Relaxed surfaces of BaSnSb2 (I4/mcm)

Miller indices refer to the conventional cell with roughly a = 8.4 Å, c = 7.5 Å. A slab's termination, or an adsorbate's site, needn't be the most stable one. Unless it was free, the lattice is the bulk crystal's, which may come from another functional.

A (100) slab (6 Ba, 12 Sb and 6 Sn atoms), relaxed in r2SCAN+rVV10:
24
Lattice="7.4865 0 0 0 8.4548 0 0 0 27.3465" pbc="T T F"
Sb 3.743 2.675 7.846
Sb 0 5.78 7.846
Sn 1.872 4.227 9.333
Sn 5.615 4.227 9.333
Ba 1.872 0 9.582
Ba 5.615 0 9.582
Sb 0 2.695 10.924
Sb 3.743 5.76 10.924
Sb 3.743 1.569 12.153
Sb 0 6.886 12.153
Sn 1.872 0 13.673
Sn 5.615 0 13.673
Ba 1.872 4.227 13.673
Ba 5.615 4.227 13.673
Sb 0 1.569 15.194
Sb 3.743 6.886 15.194
Sb 3.743 2.695 16.423
Sb 0 5.76 16.423
Ba 1.872 0 17.765
Ba 5.615 0 17.765
Sn 1.872 4.227 18.014
Sn 5.615 4.227 18.014
Sb 0 2.675 19.501
Sb 3.743 5.78 19.501

A (110) slab (12 Ba, 24 Sb and 12 Sn atoms), relaxed in r2SCAN+rVV10:
48
Lattice="7.4865 0 0 0 11.957 0 0 0 33.7354" pbc="T T F"
Ba 1.872 0 8.403
Ba 1.872 5.978 8.403
Sb 0.196 2.989 8.687
Sb 3.547 8.968 8.687
Sn 5.783 2.989 10.798
Sn 5.447 8.968 10.798
Sb 3.939 0.832 10.882
Sb 3.939 5.146 10.882
Sb 7.291 6.81 10.882
Sb 7.291 11.125 10.882
Sn 2.014 2.989 10.959
Sn 1.73 8.968 10.959
Sb 0.039 2.989 13.063
Sb 3.704 8.968 13.063
Ba 1.872 0 13.795
Ba 1.872 5.978 13.795
Ba 5.615 0 13.965
Ba 5.615 5.978 13.965
Sb 3.776 2.989 14.682
Sb 7.454 8.968 14.682
Sb 0.085 0.8 16.868
Sn 1.929 2.989 16.868
Sn 5.672 2.989 16.868
Sb 0.085 5.179 16.868
Sb 3.658 6.778 16.868
Sn 1.814 8.968 16.868
Sn 5.558 8.968 16.868
Sb 3.658 11.157 16.868
Sb 3.776 2.989 19.053
Sb 7.454 8.968 19.053
Ba 5.615 0 19.771
Ba 5.615 5.978 19.771
Ba 1.872 0 19.94
Ba 1.872 5.978 19.94
Sb 0.039 2.989 20.673
Sb 3.704 8.968 20.673
Sn 2.014 2.989 22.776
Sn 1.73 8.968 22.776
Sb 3.939 0.832 22.854
Sn 5.783 2.989 22.937
Sb 3.939 5.146 22.854
Sb 7.291 6.81 22.854
Sn 5.447 8.968 22.937
Sb 7.291 11.125 22.854
Sb 0.196 2.989 25.048
Sb 3.547 8.968 25.048
Ba 1.872 0 25.332
Ba 1.872 5.978 25.332

A (211) slab (8 Ba, 16 Sb and 8 Sn atoms), relaxed in r2SCAN+rVV10:
32
Lattice="7.0537 0 0 -1.0943 11.2399 0 0 0 27.6128" pbc="T T F"
Sb 0.554 1.145 8.03
Ba 3.232 7.518 8.021
Sn 3.26 1.779 8.328
Sb -0.405 7.627 8.514
Sb 4.424 4.184 8.785
Sb 3.302 10.649 9.321
Sn 0.445 10.176 9.527
Ba 0.961 4.537 9.641
Sn 5.622 7.442 11.229
Ba 6.008 1.895 11.264
Sb 2.762 7.112 11.458
Sb 2.496 2.243 11.994
Sb -0.521 9.969 12.236
Sb 6.4 5.124 12.732
Sn 3.546 4.755 12.916
Ba 2.995 10.385 12.969
Ba 0.978 7.708 14.644
Sn 1.521 2.098 14.697
Sb 5.721 1.729 14.881
Sb 4.494 8.124 15.377
Sb 2.571 4.61 15.619
Sb 1.211 10.981 16.155
Ba 6.112 4.958 16.349
Sn 5.405 10.651 16.383
Ba 4.106 2.317 17.972
Sn 3.528 7.917 18.086
Sb 0.671 7.444 18.292
Sb 0.644 2.669 18.828
Sb 4.378 10.466 19.099
Sn 1.807 5.074 19.285
Sb 4.514 5.708 19.583
Ba 0.741 10.575 19.592

A (112) slab (8 Ba, 16 Sb and 8 Sn atoms), relaxed in r2SCAN+rVV10 with the first 12 atoms held:
32
Lattice="7.0537 0 0 0 11.957 0 0 0 28.4907" pbc="T T F"
Ba 4.966 0 12.659
Sb 1.439 0.803 12.659
Sb 1.439 5.175 12.659
Ba 4.966 5.978 12.659
Sb 6.64 8.968 13.819
Sn 2.433 2.989 14.245
Sn 2.433 8.968 14.245
Sb 5.279 2.989 14.672
Ba 6.953 0 15.832
Ba 6.953 5.978 15.832
Sb 3.426 6.782 15.832
Sb 3.426 11.154 15.832
Sb 2.543 2.989 8.645
Sn 4.966 8.968 8.779
Ba 2.88 6.174 9.451
Sb 6.556 6.753 9.53
Sb 6.556 11.183 9.53
Ba 2.88 11.761 9.451
Sb 4.564 2.989 10.732
Sn 0.595 2.989 10.85
Sn 0.469 8.968 11.083
Sb 3.331 8.968 11.511
Sb 1.534 2.989 16.98
Sn 4.396 2.989 17.408
Sn 4.27 8.968 17.64
Sb 0.301 8.968 17.759
Ba 1.985 0.196 19.039
Sb 5.363 0.774 18.961
Sb 5.363 5.204 18.961
Ba 1.985 5.783 19.039
Sn 6.953 2.989 19.712
Sb 2.322 8.968 19.845

A (111) slab (20 Ba, 40 Sb and 20 Sn atoms), relaxed in r2SCAN+rVV10 with the first 24 atoms held:
80
Lattice="11.293 0 0 1.367 20.2879 0 0 0 27.4792" pbc="T T F"
Sb 5.006 7.447 11.944
Sb 11.336 17.591 11.944
Sb 7.487 1.428 12.572
Sb 11.503 7.863 12.572
Sb 2.524 11.572 12.572
Sb 6.54 18.007 12.572
Sb 2.691 1.844 13.199
Sb 9.021 11.988 13.199
Sn 5.089 0.348 13.74
Ba 10.736 0.348 13.74
Ba 2.608 5.42 13.74
Sn 8.254 5.42 13.74
Ba 5.773 10.492 13.74
Sn 11.419 10.492 13.74
Sn 3.291 15.564 13.74
Ba 8.938 15.564 13.74
Sb 10.652 3.923 14.28
Sb 5.689 14.067 14.28
Sb 5.856 4.339 14.907
Sb 8.171 8.049 14.907
Sb 12.186 14.483 14.907
Sb 3.208 18.193 14.907
Sb 3.375 8.465 15.535
Sb 9.705 18.609 15.535
Sb 2.617 18.329 7.783
Sb 2.05 15.583 8.376
Sb 2.76 8.85 8.506
Sb 9.033 18.971 8.468
Sn 2.074 2.147 8.777
Ba 5.962 17.552 9.009
Ba 7.818 2.038 9.142
Ba 2.827 12.155 9.087
Ba 11.176 7.22 9.18
Sn 11.536 17.884 9.152
Sn 4.199 6.533 9.278
Sn 8.381 12.412 9.285
Sb 10.667 10.937 9.596
Sb 4.423 0.834 9.685
Sb 10.956 1.283 10.209
Sb 1.956 4.71 10.162
Sb 5.922 11.282 10.21
Sb 8.201 15.11 10.199
Sb 8.353 5.363 10.736
Sb 3.617 15.522 10.821
Sn 10.751 3.856 11.396
Sn 2.647 8.948 11.383
Ba 8.297 8.916 11.437
Sn 5.94 13.858 11.412
Ba 11.452 14.017 11.364
Sn 8.932 19.071 11.367
Ba 3.353 19.157 11.35
Ba 5.125 3.798 11.474
Ba 8.219 1.969 16.005
Ba 6.414 17.14 16.042
Sn 2.593 1.911 16.084
Ba 11.357 6.899 16.129
Sn 5.779 6.984 16.112
Ba 3.259 12.039 16.115
Sn 8.77 12.198 16.067
Sn 12.064 17.107 16.096
Sb 4.991 0.404 16.743
Sb 11.093 10.533 16.658
Sb 0.095 1.058 17.317
Sb 2.388 4.484 17.27
Sb 6.509 10.945 17.28
Sb 8.789 14.774 17.269
Sb 8.92 4.933 17.794
Sb 4.043 15.118 17.883
Sn 6.329 13.644 18.194
Sn 10.512 19.523 18.201
Ba 5.525 3.729 18.337
Sn 3.175 8.171 18.327
Ba 3.535 18.836 18.299
Ba 11.884 13.901 18.392
Ba 8.748 8.503 18.47
Sn 11.27 3.62 18.702
Sb 5.677 7.084 19.011
Sb 11.951 17.205 18.973
Sb 1.367 10.472 19.103
Sb 0.8 7.726 19.696

A (301) slab (8 Ba, 16 Sb and 8 Sn atoms), relaxed in r2SCAN+rVV10:
32
Lattice="8.4548 0 0 -4.2274 11.9991 0 0 0 26.6061" pbc="T T F"
Sb 6.904 0.992 7.849
Ba 4.359 3.672 8.757
Sn -0.417 3.203 9.095
Sb -2.584 9.395 9.068
Sb -1.472 5.649 9.486
Sn -4.115 11.7 9.826
Ba 0.01 11.862 10.127
Sb 2.664 5.995 10.576
Sb 1.615 2.101 10.673
Sn 4.352 8.231 11.183
Ba 0.003 8.224 11.433
Sb 5.763 2.535 11.859
Sb 2.752 10.518 11.918
Ba 0.003 4.766 12.741
Sn 4.196 4.79 12.667
Sb -1.553 10.892 13.188
Sb 5.78 7.065 13.419
Ba -0.003 1.191 13.865
Sn 4.259 1.167 13.939
Sb 2.692 3.422 14.747
Sb 1.475 7.438 14.688
Ba 4.224 9.733 15.173
Sn -0.125 9.726 15.423
Sb 6.84 3.856 15.933
Sb 1.563 11.961 16.03
Ba 4.218 6.095 16.479
Sn -0.113 6.256 16.78
Sb 1.472 0.309 17.12
Sn 0.417 2.754 17.512
Sb -1.643 8.561 17.538
Ba 4.096 2.285 17.849
Sb 1.551 4.966 18.757

A (312) slab (10 Ba, 20 Sb and 10 Sn atoms), relaxed in r2SCAN+rVV10 with the first 16 atoms held:
40
Lattice="7.0537 0 0 0.8922 17.4362 0 0 0 26.3861" pbc="T T F"
Ba 4.074 0.636 11.164
Ba 0.993 9.354 11.164
Sb 4.52 9.905 11.748
Sb 1.306 12.869 11.959
Sn 1.54 3.84 12.251
Sn 5.513 12.559 12.251
Sb 5.748 3.53 12.544
Sb 2.534 6.494 12.755
Ba 6.06 7.045 13.339
Ba 2.98 15.763 13.339
Sb 6.507 16.314 13.924
Sb 2.4 1.842 14.135
Sn 6.608 1.531 14.427
Sn 3.527 10.249 14.427
Sb 0.681 9.939 14.719
Sb 4.52 12.903 14.93
Sb 2.586 8.079 8.147
Sn 5.278 8.776 8.434
Sn 2.741 15.786 8.381
Sb 6.4 11.231 8.504
Ba 2.96 11.847 8.897
Ba 6.299 3.275 9.066
Sb 2.644 3.471 9.561
Sb 6.374 6.55 9.768
Sn 7.558 14.799 10
Sn 3.51 6.167 10.052
Sb 0.551 0.064 10.429
Sb 4.681 14.659 10.371
Ba 3.975 4.759 15.562
Ba 0.863 13.346 15.579
Sb 0.562 5.303 16.234
Sb 4.43 8.322 16.355
Sn 1.61 7.836 16.587
Sn 6.027 16.622 16.783
Sb 5.584 2.011 17.102
Sb 3.37 15.152 17.152
Ba 1.882 1.228 17.522
Sb 0.775 10.443 17.581
Ba 4.345 11.374 17.974
Sb 0.97 15.571 18.601
